Relaxed crystal structures

KHf2Ta3N6 (P-6m2), relaxed in r2SCAN:
{"group": "P-6m2", "cell": {"a": 3.103, "c": 17.088}, "sites": [["K", "1a", 0, 0, 0], ["N", "2i", "2/3", "1/3", 0.1217], ["Ta", "2h", "1/3", "2/3", 0.1874], ["N", "2i", "2/3", "1/3", 0.2702], ["Hf", "2g", 0, 0, 0.34], ["N", "2h", "1/3", "2/3", 0.4214], ["Ta", "1f", "2/3", "1/3", 0.5]]}

CsHf5Ta2N8 (P-6m2), relaxed in r2SCAN:
{"group": "P-6m2", "cell": {"a": 3.166, "c": 23.16}, "sites": [["Cs", "1e", "2/3", "1/3", 0], ["N", "2h", "1/3", "2/3", 0.1074], ["Hf", "2g", 0, 0, 0.1504], ["N", "2i", "2/3", "1/3", 0.213], ["Ta", "2h", "1/3", "2/3", 0.2699], ["N", "2i", "2/3", "1/3", 0.327], ["Hf", "2g", 0, 0, 0.386], ["N", "2h", "1/3", "2/3", 0.4394], ["Hf", "1f", "2/3", "1/3", 0.5]]}

KHf5Ta2N8 (P-6m2), relaxed in r2SCAN:
{"group": "P-6m2", "cell": {"a": 3.142, "c": 22.539}, "sites": [["K", "1e", "2/3", "1/3", 0], ["N", "2h", "1/3", "2/3", 0.0942], ["Hf", "2g", 0, 0, 0.1396], ["N", "2i", "2/3", "1/3", 0.2034], ["Ta", "2h", "1/3", "2/3", 0.2622], ["N", "2i", "2/3", "1/3", 0.3209], ["Hf", "2g", 0, 0, 0.3822], ["N", "2h", "1/3", "2/3", 0.4376], ["Hf", "1f", "2/3", "1/3", 0.5]]}

RbHf5Zr2N8 (P-6m2), relaxed in r2SCAN:
{"group": "P-6m2", "cell": {"a": 3.213, "c": 22.808}, "sites": [["Rb", "1e", "2/3", "1/3", 0], ["N", "2h", "1/3", "2/3", 0.1004], ["Hf", "2g", 0, 0, 0.1438], ["N", "2i", "2/3", "1/3", 0.2061], ["Zr", "2h", "1/3", "2/3", 0.2667], ["N", "2i", "2/3", "1/3", 0.3301], ["Hf", "2g", 0, 0, 0.3828], ["N", "2h", "1/3", "2/3", 0.4389], ["Hf", "1f", "2/3", "1/3", 0.5]]}

CsThHf4Zr4N10 (P-3m1), relaxed in r2SCAN:
{"group": "P-3m1", "cell": {"a": 3.267, "c": 28.903}, "sites": [["Cs", "1a", 0, 0, 0], ["N", "2d", "1/3", "2/3", 0.0859], ["Hf", "2d", "2/3", "1/3", 0.1191], ["N", "2c", 0, 0, 0.1682], ["Zr", "2d", "1/3", "2/3", 0.2146], ["N", "2d", "2/3", "1/3", 0.2613], ["Hf", "2c", 0, 0, 0.3049], ["N", "2d", "1/3", "2/3", 0.3466], ["Zr", "2d", "2/3", "1/3", 0.398], ["N", "2d", "1/3", "2/3", 0.4423], ["Th", "1b", 0, 0, 0.5]]}

RbHf7Nb2N10 (R-3m), relaxed in r2SCAN:
{"group": "R-3m", "cell": {"a": 3.16, "c": 84.448}, "sites": [["Rb", "3a", 0, 0, 0], ["N", "6c", 0, 0, 0.6938], ["Hf", "6c", 0, 0, 0.3724], ["N", "6c", 0, 0, 0.056], ["Nb", "6c", 0, 0, 0.7385], ["N", "6c", 0, 0, 0.0877], ["Hf", "6c", 0, 0, 0.4371], ["N", "6c", 0, 0, 0.7848], ["Hf", "6c", 0, 0, 0.1348], ["N", "6c", 0, 0, 0.8181], ["Hf", "3b", 0, 0, 0.5]]}

RbHf5Ti2N8 (P-6m2), relaxed in r2SCAN:
{"group": "P-6m2", "cell": {"a": 3.159, "c": 22.407}, "sites": [["Rb", "1e", "2/3", "1/3", 0], ["N", "2h", "1/3", "2/3", 0.1018], ["Hf", "2g", 0, 0, 0.1471], ["N", "2i", "2/3", "1/3", 0.2106], ["Ti", "2h", "1/3", "2/3", 0.2666], ["N", "2i", "2/3", "1/3", 0.3254], ["Hf", "2g", 0, 0, 0.3794], ["N", "2h", "1/3", "2/3", 0.4374], ["Hf", "1f", "2/3", "1/3", 0.5]]}

RbHf7Zr2N10 (R-3m), relaxed in r2SCAN:
{"group": "R-3m", "cell": {"a": 3.207, "c": 84.333}, "sites": [["Rb", "3a", 0, 0, 0], ["N", "6c", 0, 0, 0.6939], ["Hf", "6c", 0, 0, 0.3723], ["N", "6c", 0, 0, 0.0558], ["Zr", "6c", 0, 0, 0.7389], ["N", "6c", 0, 0, 0.0893], ["Hf", "6c", 0, 0, 0.4368], ["N", "6c", 0, 0, 0.7855], ["Hf", "6c", 0, 0, 0.1353], ["N", "6c", 0, 0, 0.8186], ["Hf", "3b", 0, 0, 0.5]]}

CsHf5Zr4N10 (R-3m), relaxed in r2SCAN:
{"group": "R-3m", "cell": {"a": 3.226, "c": 85.562}, "sites": [["Cs", "3a", 0, 0, 0], ["N", "6c", 0, 0, 0.6956], ["Hf", "6c", 0, 0, 0.3737], ["N", "6c", 0, 0, 0.0569], ["Zr", "6c", 0, 0, 0.7397], ["N", "6c", 0, 0, 0.09], ["Hf", "6c", 0, 0, 0.4372], ["N", "6c", 0, 0, 0.7854], ["Zr", "6c", 0, 0, 0.1355], ["N", "6c", 0, 0, 0.819], ["Hf", "3b", 0, 0, 0.5]]}

RbHf8Nb3N12 (P-6m2), relaxed in r2SCAN:
{"group": "P-6m2", "cell": {"a": 3.146, "c": 33.573}, "sites": [["Rb", "1e", "2/3", "1/3", 0], ["N", "2h", "1/3", "2/3", 0.0679], ["Hf", "2g", 0, 0, 0.0983], ["N", "2i", "2/3", "1/3", 0.141], ["Nb", "2h", "1/3", "2/3", 0.1807], ["N", "2i", "2/3", "1/3", 0.2206], ["Hf", "2g", 0, 0, 0.2614], ["N", "2h", "1/3", "2/3", 0.2982], ["Hf", "2i", "2/3", "1/3", 0.3404], ["N", "2h", "1/3", "2/3", 0.382], ["Hf", "2g", 0, 0, 0.4198], ["N", "2i", "2/3", "1/3", 0.4595], ["Nb", "1d", "1/3", "2/3", 0.5]]}

RbHf7Nb2N10 (P-6m2), relaxed in r2SCAN:
{"group": "P-6m2", "cell": {"a": 3.155, "c": 28.11}, "sites": [["Rb", "1a", 0, 0, 0], ["N", "2i", "2/3", "1/3", 0.0794], ["Nb", "2h", "1/3", "2/3", 0.1186], ["N", "2i", "2/3", "1/3", 0.1702], ["Hf", "2g", 0, 0, 0.2131], ["N", "2h", "1/3", "2/3", 0.2592], ["Hf", "2i", "2/3", "1/3", 0.3095], ["N", "2h", "1/3", "2/3", 0.3599], ["Hf", "2g", 0, 0, 0.4044], ["N", "2i", "2/3", "1/3", 0.4496], ["Hf", "1d", "1/3", "2/3", 0.5]]}
